Relaxed structures from a DFT study of these cases:
- W on Ga's site with added H near the interface of amorphous Al2O3 on amorphous InGaZnO4
- W on Ga's site near the interface of amorphous Al2O3 on amorphous InGaZnO4

They can include metastable forms and reference structures, such as a clean host or a free molecule. Learned potentials proposed many of the starting structures, and made any amorphous part.

A periodic cell (Al52Ga19HIn20O158WZn20, charge +4), relaxed in r2SCAN:
271
Lattice="11 0 0 0 11 0 0 0 25.6374" pbc="T T T"
O 7.568 9.485 0.229
O 0.257 9.915 0.237
Ga 8.301 3.741 0.307
In 2.584 3.943 0.511
O 5.682 7.187 0.638
Zn 6.95 0.257 0.681
Zn 3.542 0.523 0.666
Ga 5.706 5.309 1.049
In 9.402 9.085 1.037
O 8.987 5.299 1.121
In 10.951 6.137 1.132
In 3.568 7.509 1.089
O 1.385 7.722 1.141
O 5.853 3.232 1.171
O 3.854 5.367 1.385
O 9.082 2.635 1.603
Zn 10.978 2.895 1.622
O 3.111 2.177 1.673
O 3.313 9.853 1.667
O 0.425 0.974 1.75
Zn 1.441 9.655 1.822
O 0.945 4.461 2.164
O 5.8 0.267 2.373
Ga 5.723 2.1 2.539
O 9.625 7.544 2.525
O 8.772 10.614 2.451
O 6.415 5.569 2.847
Zn 8.478 5.802 2.964
Ga 10.337 0.334 3.063
O 4.315 7.723 3.083
Ga 2.807 2.006 3.454
Zn 8.785 2.899 3.467
O 0.367 9.753 3.477
In 4.248 9.905 3.54
O 1.044 6.722 3.689
O 7.101 2.107 3.799
Zn 4.949 4.706 3.827
O 4.563 2.712 3.895
Ga 1.343 4.894 3.931
Ga 10.737 7.995 3.924
In 7.351 10.919 4.08
Zn 2.866 7.128 4.196
In 6.068 7.335 4.225
O 9.415 4.496 4.298
O 2.924 0.428 4.378
O 1.642 3.041 4.395
O 10.086 1.497 4.483
O 6.011 9.391 4.513
O 3.223 5.213 4.563
O 7.952 6.856 4.971
Zn 1.519 10.166 5.013
O 2.89 8.825 5.09
Ga 5.755 2.443 5.41
O 6.251 4.234 5.467
O 8.73 10.109 5.482
Zn 0 3.076 5.555
O 10.678 8.176 5.736
O 6.59 0.926 5.914
O 0.847 4.955 5.885
In 8.345 4.977 5.999
O 5.099 6.871 6.095
In 2.739 4.026 6.296
In 9.736 0.625 6.445
In 8.682 8.241 6.473
O 4.181 2.444 6.614
Zn 0.326 6.594 6.687
O 0.807 10.802 6.726
Zn 2.751 0.933 6.853
In 3.834 8.286 6.857
O 9.63 2.783 7.002
Zn 5.646 5.293 7.024
O 1.481 2.55 7.155
O 4.155 10.385 7.189
O 9.452 6.324 7.363
O 1.717 7.732 7.633
In 6.4 10.812 7.577
O 7.081 8.787 7.715
O 7.31 4.639 7.904
Ga 0.806 9.361 7.882
O 4.024 4.678 7.996
O 8.432 0.506 8.116
Ga 4.381 2.598 8.531
In 8.026 2.654 8.53
O 10.119 9.147 8.635
O 6.074 1.91 8.681
In 0.207 3.105 8.716
O 3.295 1.107 8.998
Zn 8.69 5.559 9.007
O 4.183 8.288 8.978
Ga 3.882 10.23 9.061
O 1.976 9.769 9.391
O 10.947 1.212 9.547
In 6.339 8.194 9.516
Zn 2.168 7.711 9.606
O 5.702 10.383 9.648
O 9.438 3.854 9.662
Ga 4.1 5.186 9.763
In 9.377 10.982 9.935
Zn 1.659 0.599 10.019
O 1.626 4.044 9.991
Ga 9.954 8.007 10.11
O 8.305 7.106 10.181
O 4.318 3.418 10.293
O 5.49 6.324 10.322
O 0.422 6.986 10.393
Zn 6.129 1.145 10.532
O 8.058 1.52 10.576
O 3.074 6.396 10.791
Ga 2.727 3.092 11.232
O 9.753 9.44 11.304
In 0.902 5.329 11.578
O 5.97 8.461 11.639
O 2.15 1.437 11.668
In 9.138 2.798 11.778
W 4.551 7.249 11.844
Zn 7.943 6.393 12.034
O 3.634 9.078 12.057
O 5.311 1.058 12.252
O 10.895 3.64 12.311
O 8.1 4.584 12.401
O 2.735 4.36 12.559
Zn 5.214 10.181 12.566
O 10.129 0.954 12.801
Ga 0.941 1.227 13.036
O 5.416 6.259 12.965
Ga 9.856 9.133 13.121
O 8.389 7.859 13.225
H 2.684 6.231 13.277
O 3.075 7.123 13.262
Ga 2.247 9.072 13.317
O 0.522 8.303 13.471
Ga 6.001 1.949 13.668
O 7.837 2.191 13.7
O 0.429 5.671 13.652
Zn 4.034 4.306 13.899
O 1.667 10.747 13.87
O 5.853 3.755 13.993
Al 0.051 3.996 14.122
Al 7.739 4.085 14.061
O 6.351 10.07 14.19
O 1.012 2.502 14.308
Ga 7.137 8.429 14.414
Al 0.515 7.012 14.739
O 9.472 9.924 14.717
In 9.315 1.063 14.823
O 9.412 3.776 14.876
O 7.477 5.621 15.028
O 3.164 9.116 14.999
O 5.345 1.415 15.363
O 4.1 5.715 15.407
O 5.686 7.584 15.385
Al 3.672 7.492 15.522
Al 2.075 10.419 15.64
O 3.156 3.432 15.708
O 1.962 6.773 15.679
Al 5.838 5.702 15.82
O 10.147 7.26 15.813
Al 6.188 10.915 15.766
O 0.715 4.261 16.008
Al 1.401 2.49 16.059
Al 2.416 5.056 16.129
Al 8.577 6.463 16.199
O 8.023 8.299 16.195
O 7.834 0.307 16.262
O 2.327 1.016 16.26
Al 9.861 9.027 16.268
O 0.572 9.648 16.297
Al 4.644 2.736 16.415
O 10.557 1.862 16.455
Al 9.772 3.517 16.701
O 5.77 4.108 16.748
O 5.497 9.736 16.863
Al 6.426 8.181 17.056
O 8.927 5.076 17.23
O 8.06 2.775 17.274
O 6.757 6.369 17.381
O 3.94 7.658 17.384
O 2.758 10.156 17.604
Al 7.268 4.287 17.68
Al 7.892 1.128 17.829
O 4.322 1.953 17.928
O 2.522 5.205 17.875
O 1.57 2.583 18.012
Al 4.184 9.316 17.95
Al 1.029 9.595 18.017
Al 2.667 1.067 18.129
O 10.107 9.107 18.32
Al 2.71 6.853 18.436
O 10.343 3.482 18.497
O 1.358 7.967 18.547
O 6.473 0.501 18.659
Al 10.907 1.766 18.653
Al 1.171 4.275 18.687
O 0.901 0.19 18.783
O 9.345 0.794 18.752
O 6.766 8.469 18.766
O 0.139 5.727 18.852
Al 9.479 5.024 19.215
Al 7.228 6.749 19.224
Al 10.715 7.409 19.239
O 8.973 6.838 19.27
O 7.478 4.747 19.369
Al 5.126 1.501 19.495
Al 9.472 10.263 19.615
O 4.559 9.319 19.684
O 3.362 0.852 19.853
Al 6.382 9.949 19.854
O 3.441 6.727 20.015
O 0.482 1.892 20.416
O 1.879 4.226 20.37
O 5.936 6.368 20.374
O 6 2.791 20.456
O 8.012 10.161 20.517
Al 0.994 0.169 20.695
Al 6.139 4.602 20.836
Al 4.851 7.739 20.822
O 2.089 9.743 20.827
O 5.573 0.343 20.9
O 9.781 4.718 20.935
O 0.129 7.466 20.961
O 10.484 10.29 21.012
Al 3.766 10.463 20.983
Al 2.942 5.449 21.126
Al 1.285 2.971 21.499
O 6.223 8.77 21.476
O 4.377 4.546 21.662
Al 6.613 1.655 21.839
Al 0.056 5.785 21.825
Al 1.673 8.168 21.78
O 3.61 8.262 22.04
O 1.811 6.277 22.192
Al 7.606 9.617 22.164
O 8.277 2.343 22.253
O 7.197 4.851 22.313
Al 8.887 4.196 22.4
O 0.992 0.459 22.5
O 2.681 2.442 22.515
O 0.409 3.958 22.636
Al 10.612 10.228 22.845
O 3.866 10.938 22.773
Al 4.135 3.345 22.943
O 6.997 0.104 23.019
O 9.082 9.076 22.986
O 5.608 2.383 23.139
O 9.778 5.941 23.084
Al 2.451 0.836 23.311
O 0.775 8.856 23.267
O 5.033 6.453 23.567
Al 6.586 5.768 23.711
Al 4.148 7.919 23.664
Al 9.28 7.46 23.767
Al 5.353 10.843 23.757
Al 8.713 1.721 23.875
O 10.01 0.53 24.17
O 9.319 3.542 24.22
O 7.582 7.177 24.199
Al 0.109 3.926 24.339
O 5.362 9.136 24.259
O 4.063 3.475 24.705
O 2.832 8.061 24.792
O 2.134 0.509 24.968
Al 5.719 2.642 25.028
Al 1.044 8.399 25.01
O 6.701 4.619 25.1
O 7.505 1.954 25.183
O 1.016 5.144 25.207
O 10.274 7.657 25.227
Al 6.556 8.231 25.205
O 5.2 0.813 25.253
O 0.599 2.571 25.35
Al 0.432 0.742 25.499

A periodic cell (Al52Ga19HIn20O158WZn20, charge +4), relaxed in r2SCAN:
271
Lattice="11 0 0 0 11 0 0 0 25.6374" pbc="T T T"
O 7.543 9.476 0.23
O 0.24 9.909 0.234
Ga 8.284 3.73 0.302
In 2.563 3.928 0.521
O 5.661 7.185 0.647
Zn 6.921 0.248 0.664
Zn 3.521 0.522 0.666
Ga 5.686 5.302 1.04
In 9.383 9.077 1.027
O 8.969 5.29 1.112
In 10.934 6.125 1.128
In 3.546 7.494 1.088
O 1.367 7.715 1.144
O 5.826 3.222 1.166
O 3.836 5.355 1.388
O 9.068 2.625 1.597
Zn 10.964 2.887 1.622
O 0.411 0.964 1.747
O 3.095 2.159 1.699
O 3.289 9.873 1.698
Zn 1.421 9.65 1.815
O 0.931 4.452 2.172
O 5.79 0.256 2.374
O 8.77 10.598 2.448
Ga 5.717 2.089 2.532
O 9.625 7.532 2.512
O 6.398 5.559 2.835
Zn 8.465 5.79 2.953
Ga 10.333 0.317 3.063
O 4.291 7.72 3.08
Ga 2.812 1.987 3.482
Zn 8.798 2.884 3.468
O 0.369 9.742 3.484
In 4.221 9.896 3.564
O 1.044 6.704 3.709
O 7.105 2.097 3.785
Zn 4.939 4.691 3.819
O 4.57 2.692 3.903
Ga 1.327 4.874 3.948
Ga 10.733 7.978 3.912
In 7.341 10.903 4.063
Zn 2.865 7.109 4.213
In 6.055 7.327 4.198
O 9.432 4.49 4.276
O 1.641 3.03 4.4
O 2.91 0.438 4.484
O 10.089 1.478 4.485
O 5.993 9.384 4.516
O 3.223 5.195 4.575
O 7.947 6.84 4.925
O 2.89 8.813 5.106
Zn 1.478 10.11 5.059
Ga 5.801 2.442 5.396
O 6.284 4.234 5.44
O 8.719 10.077 5.452
Zn 0.059 3.012 5.593
O 10.678 8.166 5.723
O 6.64 0.929 5.919
O 0.862 4.932 5.919
In 8.372 4.974 5.972
O 5.106 6.862 6.075
In 2.767 4.037 6.332
In 9.737 0.572 6.43
In 8.669 8.207 6.428
O 4.236 2.458 6.612
Zn 2.855 0.915 6.73
Zn 0.346 6.598 6.687
O 0.766 10.759 6.758
In 3.857 8.28 6.864
O 9.704 2.719 7.029
Zn 5.692 5.29 6.995
O 1.553 2.501 7.161
O 4.185 10.383 7.202
O 9.46 6.32 7.324
O 1.725 7.731 7.65
In 6.444 10.795 7.571
O 7.097 8.768 7.686
O 7.36 4.614 7.879
O 4.097 4.685 8.012
Ga 0.822 9.358 7.956
O 8.483 0.458 8.13
Ga 4.439 2.586 8.522
In 8.077 2.626 8.505
O 6.131 1.888 8.666
In 0.251 3.038 8.727
O 10.199 9.123 8.825
Zn 8.725 5.589 8.988
O 4.221 8.259 8.973
O 3.378 1.111 9.057
Ga 3.926 10.221 9.083
O 2.033 9.769 9.402
In 6.383 8.184 9.508
O 9.461 3.851 9.65
Zn 2.218 7.686 9.61
O 5.76 10.359 9.638
O 10.984 1.202 9.683
Ga 4.397 5.213 9.758
Zn 1.731 0.594 10.042
O 1.634 3.99 10.004
In 9.424 10.91 9.964
O 8.388 7.116 10.197
O 4.443 3.434 10.284
O 5.798 6.276 10.282
Ga 10.047 7.978 10.33
Zn 6.175 1.131 10.519
O 0.543 6.954 10.484
O 8.107 1.473 10.576
O 3.271 6.4 10.766
Ga 2.843 3.087 11.169
O 9.731 9.424 11.502
In 0.969 5.242 11.638
O 5.883 8.495 11.646
O 2.255 1.446 11.691
In 9.11 2.857 11.695
Zn 7.408 6.173 11.768
W 4.468 7.321 11.935
O 3.551 9.238 11.91
O 5.316 1.095 12.216
O 10.932 3.451 12.357
O 8.101 4.545 12.39
O 2.746 4.316 12.52
H 8.414 8.359 12.521
Zn 5.179 10.228 12.526
O 5.475 6.16 12.82
O 10.21 0.793 12.852
Ga 0.96 1.454 12.966
O 8.045 7.656 13.089
Ga 10.541 9.905 13.194
Ga 2.352 9.114 13.307
O 3.366 7.315 13.41
O 0.64 8.337 13.409
O 0.293 5.644 13.603
Ga 5.98 1.961 13.661
O 7.836 2.158 13.683
Zn 4.154 4.613 13.706
O 1.414 10.729 13.807
O 5.856 3.76 13.975
Al 7.718 4.079 14.054
Al 0.001 3.994 14.178
O 6.304 10.094 14.176
O 0.983 2.523 14.378
Ga 7.071 8.449 14.407
Al 0.499 7.026 14.629
O 9.45 9.925 14.685
In 9.247 1.098 14.902
O 9.364 3.749 14.894
O 7.443 5.608 15.03
O 3.152 9.238 15.018
O 5.302 1.435 15.347
O 4.094 5.708 15.396
Al 3.645 7.512 15.4
O 5.655 7.592 15.369
O 1.938 6.779 15.584
Al 1.986 10.443 15.636
O 10.131 7.26 15.729
O 3.08 3.442 15.776
Al 6.13 10.932 15.759
Al 5.813 5.709 15.853
O 0.645 4.289 16.027
Al 1.408 2.53 16.104
Al 2.395 5.081 16.092
Al 8.58 6.451 16.144
O 7.998 8.285 16.155
Al 9.826 9.007 16.213
O 7.777 0.304 16.276
O 2.281 1.018 16.25
O 0.521 9.652 16.294
Al 4.587 2.76 16.403
O 10.524 1.869 16.491
Al 9.756 3.535 16.725
O 5.742 4.105 16.754
O 5.469 9.742 16.857
Al 6.397 8.186 17.046
O 8.896 5.095 17.226
O 8.037 2.778 17.279
O 3.887 7.672 17.327
O 6.705 6.378 17.388
O 2.708 10.171 17.622
Al 7.241 4.288 17.679
Al 7.852 1.135 17.843
O 2.469 5.235 17.846
O 4.29 1.941 17.914
Al 4.137 9.316 17.92
O 1.537 2.586 18.029
Al 0.981 9.597 18.021
Al 2.634 1.062 18.131
O 10.074 9.101 18.324
Al 2.684 6.872 18.405
O 10.311 3.494 18.513
O 1.322 7.971 18.541
O 6.435 0.506 18.663
Al 10.868 1.772 18.66
Al 1.141 4.295 18.678
O 0.852 0.192 18.79
O 9.305 0.799 18.762
O 6.747 8.48 18.754
O 0.1 5.736 18.862
Al 9.445 5.034 19.231
Al 7.197 6.758 19.218
Al 10.68 7.417 19.245
O 8.938 6.843 19.293
O 7.452 4.748 19.367
Al 5.087 1.507 19.488
Al 9.441 10.262 19.614
O 4.526 9.322 19.662
Al 6.349 9.955 19.843
O 3.324 0.864 19.856
O 3.416 6.732 19.988
O 0.449 1.894 20.425
O 1.859 4.231 20.356
O 5.909 6.373 20.371
O 5.966 2.795 20.452
O 7.978 10.164 20.514
Al 0.96 0.17 20.698
Al 6.111 4.606 20.831
Al 4.817 7.747 20.799
O 2.061 9.745 20.828
O 5.535 0.346 20.897
O 9.754 4.714 20.945
O 0.098 7.47 20.966
O 10.45 10.289 21.015
Al 3.738 10.47 20.972
Al 2.919 5.459 21.107
Al 1.268 2.978 21.489
O 6.186 8.774 21.466
O 4.349 4.554 21.66
Al 6.58 1.656 21.834
Al 0.031 5.784 21.826
Al 1.645 8.168 21.775
O 3.583 8.246 22.033
O 1.789 6.279 22.18
Al 7.575 9.614 22.156
O 8.246 2.341 22.251
O 7.169 4.85 22.311
Al 8.857 4.192 22.402
O 0.963 0.452 22.505
O 2.659 2.438 22.509
O 0.403 3.964 22.635
Al 10.584 10.221 22.845
O 3.837 10.929 22.769
Al 4.106 3.35 22.94
O 6.967 0.102 23.014
O 9.05 9.072 22.985
O 5.58 2.386 23.136
O 9.756 5.936 23.089
Al 2.426 0.834 23.307
O 0.749 8.85 23.267
O 5.005 6.442 23.595
Al 6.561 5.763 23.711
Al 4.122 7.912 23.659
Al 5.324 10.834 23.749
Al 9.255 7.457 23.765
Al 8.688 1.713 23.869
O 9.983 0.523 24.174
O 9.302 3.533 24.215
O 7.558 7.17 24.2
Al 0.093 3.922 24.334
O 5.338 9.129 24.254
O 4.034 3.466 24.707
O 2.812 8.064 24.796
O 2.116 0.508 24.967
Al 5.694 2.637 25.021
Al 1.022 8.394 25.007
O 6.68 4.61 25.099
O 5.177 0.805 25.248
O 7.482 1.949 25.179
O 1 5.136 25.21
O 10.254 7.651 25.224
Al 6.529 8.223 25.202
O 0.583 2.567 25.35
Al 0.412 0.736 25.495

A periodic cell (Al52Ga19HIn20O158WZn20, charge +4), relaxed in r2SCAN:
271
Lattice="11 0 0 0 11 0 0 0 25.6374" pbc="T T T"
O 7.55 9.48 0.217
O 0.256 9.909 0.229
Ga 8.303 3.731 0.29
In 2.581 3.908 0.527
Zn 6.957 0.256 0.717
Zn 3.551 0.494 0.675
O 5.679 7.176 0.656
Ga 5.693 5.286 1.049
In 9.389 9.079 1.006
O 9.001 5.265 1.149
In 10.958 6.122 1.147
In 3.558 7.484 1.091
O 1.381 7.711 1.147
O 5.827 3.218 1.174
O 3.842 5.344 1.395
O 9.081 2.607 1.574
Zn 10.968 2.886 1.631
O 3.156 2.139 1.745
O 3.273 9.868 1.716
O 0.427 0.963 1.752
Zn 1.41 9.636 1.828
O 0.962 4.426 2.188
O 5.738 0.261 2.37
O 8.723 10.624 2.399
Ga 5.566 2.088 2.531
O 9.621 7.536 2.49
O 6.394 5.552 2.842
Ga 10.291 0.326 3.029
Zn 8.45 5.825 2.954
O 4.282 7.712 3.077
Zn 8.661 2.892 3.392
Ga 2.75 1.992 3.517
O 0.316 9.736 3.466
In 4.215 9.89 3.572
O 1.02 6.685 3.702
O 6.999 2.111 3.775
Zn 4.912 4.712 3.844
Ga 10.702 7.96 3.914
O 4.497 2.707 3.963
Ga 1.368 4.862 3.958
In 7.327 10.938 4.071
Zn 2.854 7.102 4.208
In 6.078 7.356 4.163
O 9.354 4.416 4.334
O 9.976 1.483 4.428
O 2.888 0.435 4.515
O 1.56 2.993 4.462
O 6.003 9.402 4.485
O 3.184 5.183 4.598
O 7.992 6.865 4.868
Zn 1.443 10.066 5.026
O 2.881 8.806 5.101
Ga 5.783 2.453 5.414
Zn 10.739 3.2 5.358
O 6.229 4.263 5.431
O 8.714 10.084 5.441
O 10.662 8.14 5.722
O 6.583 0.911 5.924
O 0.782 4.891 5.925
In 8.245 5.031 5.981
O 5.17 6.927 6.017
In 9.753 0.589 6.405
In 2.678 4.006 6.395
In 8.67 8.235 6.462
Zn 2.845 0.867 6.61
O 4.286 2.523 6.701
Zn 0.287 6.554 6.702
O 0.751 10.753 6.706
In 3.804 8.197 6.874
O 9.743 2.697 7.014
Zn 5.566 5.296 6.987
O 4.133 10.374 7.237
O 9.383 6.303 7.348
O 1.782 2.408 7.407
O 1.676 7.693 7.609
In 6.425 10.73 7.57
O 7.058 8.7 7.695
O 3.773 5.248 7.753
O 7.253 4.569 7.872
Ga 0.774 9.322 7.874
O 8.457 0.455 8.075
In 8.031 2.591 8.514
Ga 4.397 2.289 8.552
O 10.074 9.081 8.61
O 6.127 1.729 8.705
In 0.223 3.046 8.676
Zn 8.635 5.502 8.999
O 4.155 8.23 8.973
Ga 3.906 10.117 9.13
O 3.474 0.923 9.371
O 1.919 9.701 9.363
Ga 3.962 5.22 9.542
In 6.308 8.085 9.518
O 10.94 1.195 9.594
O 9.414 3.807 9.623
Zn 2.093 7.663 9.599
O 5.803 10.211 9.675
In 9.385 10.925 9.895
Zn 1.643 0.545 9.967
O 4.253 3.453 10.002
O 1.599 4.006 9.963
Ga 9.926 7.953 10.104
O 5.456 6.208 10.21
O 8.259 7.06 10.199
O 0.37 6.91 10.379
Zn 6.207 0.973 10.563
O 8.099 1.463 10.573
O 3.011 6.331 10.741
Ga 2.77 3.031 11.111
O 9.752 9.406 11.28
In 1.032 5.306 11.605
O 2.144 1.406 11.669
In 9.178 2.764 11.757
O 5.667 8.379 11.766
W 4.583 6.919 11.881
H 3.065 10.945 11.919
O 3.339 9.993 11.955
Zn 8.059 6.326 12.078
O 5.359 1.052 12.261
O 10.924 3.621 12.311
O 2.863 4.277 12.441
O 8.118 4.519 12.415
Zn 5.191 10.158 12.657
O 10.13 0.942 12.813
O 5.485 5.884 12.911
Ga 0.925 1.288 13.047
O 3.322 7.531 13.045
Ga 9.896 9.148 13.099
O 8.404 7.864 13.192
Ga 2.267 9.193 13.303
O 0.573 8.329 13.415
O 0.433 5.674 13.621
Ga 6.035 1.914 13.693
O 7.868 2.161 13.73
Zn 4.046 4.295 13.88
O 1.56 10.804 13.952
O 5.873 3.692 14.101
Al 0.048 4.016 14.12
Al 7.746 4.043 14.083
O 6.394 10.076 14.2
O 1.04 2.551 14.319
Ga 7.19 8.439 14.418
Al 0.569 7.034 14.667
O 9.472 9.896 14.707
In 9.345 1.042 14.837
O 9.424 3.799 14.892
O 7.494 5.616 15.019
O 3.194 9.198 14.996
O 5.349 1.385 15.385
O 4.121 5.754 15.352
O 5.721 7.594 15.353
Al 3.713 7.548 15.479
O 2.013 6.824 15.602
O 3.177 3.463 15.704
Al 2.068 10.461 15.665
Al 5.848 5.702 15.809
O 10.196 7.261 15.756
Al 6.22 10.912 15.786
O 0.736 4.301 16.013
Al 1.424 2.532 16.066
Al 2.442 5.102 16.087
Al 8.639 6.449 16.144
O 8.06 8.267 16.203
O 7.867 0.299 16.282
O 2.344 1.054 16.282
Al 9.89 9.013 16.258
O 0.578 9.665 16.32
Al 4.663 2.748 16.401
O 10.572 1.881 16.457
Al 9.773 3.527 16.708
O 5.767 4.126 16.764
O 5.53 9.725 16.866
Al 6.45 8.166 17.057
O 8.937 5.101 17.234
O 8.061 2.796 17.276
O 6.731 6.365 17.394
O 3.953 7.682 17.357
O 2.772 10.18 17.613
Al 7.268 4.318 17.681
Al 7.909 1.148 17.835
O 2.529 5.244 17.841
O 4.338 1.979 17.928
Al 4.2 9.333 17.939
O 1.581 2.61 18.024
Al 1.044 9.61 18.034
Al 2.685 1.097 18.134
O 10.122 9.107 18.336
Al 2.734 6.878 18.419
O 10.349 3.498 18.498
O 1.376 7.981 18.555
O 6.485 0.515 18.656
Al 10.922 1.785 18.662
Al 1.186 4.307 18.663
O 0.911 0.205 18.797
O 9.36 0.812 18.762
O 6.784 8.474 18.77
O 0.145 5.745 18.85
Al 9.489 5.037 19.222
Al 7.239 6.755 19.228
Al 10.723 7.424 19.247
O 8.982 6.846 19.298
O 7.489 4.756 19.376
Al 5.141 1.521 19.489
Al 9.485 10.274 19.617
O 4.571 9.334 19.678
Al 6.396 9.961 19.847
O 3.377 0.877 19.855
O 3.462 6.737 20
O 0.491 1.903 20.43
O 1.892 4.245 20.355
O 5.952 6.381 20.39
O 6.008 2.804 20.462
O 8.023 10.173 20.519
Al 1.002 0.179 20.705
Al 6.151 4.613 20.838
Al 4.862 7.755 20.812
O 2.108 9.757 20.835
O 5.585 0.356 20.897
O 9.799 4.714 20.939
O 0.141 7.474 20.968
O 10.494 10.294 21.018
Al 3.783 10.489 20.975
Al 2.957 5.465 21.114
Al 1.304 2.993 21.489
O 6.227 8.786 21.479
O 4.385 4.559 21.668
Al 6.614 1.665 21.841
Al 0.069 5.789 21.826
Al 1.686 8.174 21.779
O 3.619 8.244 22.042
O 1.825 6.281 22.189
Al 7.615 9.626 22.161
O 8.281 2.344 22.254
O 7.207 4.85 22.32
Al 8.897 4.195 22.399
O 1 0.455 22.515
O 2.691 2.443 22.509
O 0.436 3.968 22.643
Al 10.623 10.224 22.848
O 3.879 10.94 22.772
Al 4.138 3.353 22.945
O 7.006 0.109 23.026
O 9.087 9.076 22.989
O 5.612 2.393 23.143
O 9.786 5.938 23.083
Al 2.464 0.839 23.313
O 0.784 8.852 23.269
O 5.036 6.439 23.61
Al 6.592 5.759 23.72
Al 4.145 7.905 23.668
Al 9.281 7.456 23.762
Al 5.362 10.83 23.761
Al 8.707 1.707 23.872
O 10.015 0.53 24.177
O 9.333 3.535 24.221
O 7.587 7.168 24.208
Al 0.122 3.923 24.342
O 5.354 9.124 24.26
O 4.053 3.458 24.714
O 2.833 8.055 24.802
O 2.148 0.514 24.975
Al 5.715 2.625 25.03
Al 1.042 8.387 25.009
O 6.708 4.611 25.112
O 7.502 1.952 25.181
O 1.019 5.137 25.227
O 10.277 7.644 25.223
Al 6.544 8.215 25.206
O 5.201 0.801 25.256
O 0.622 2.572 25.364
Al 0.441 0.737 25.496
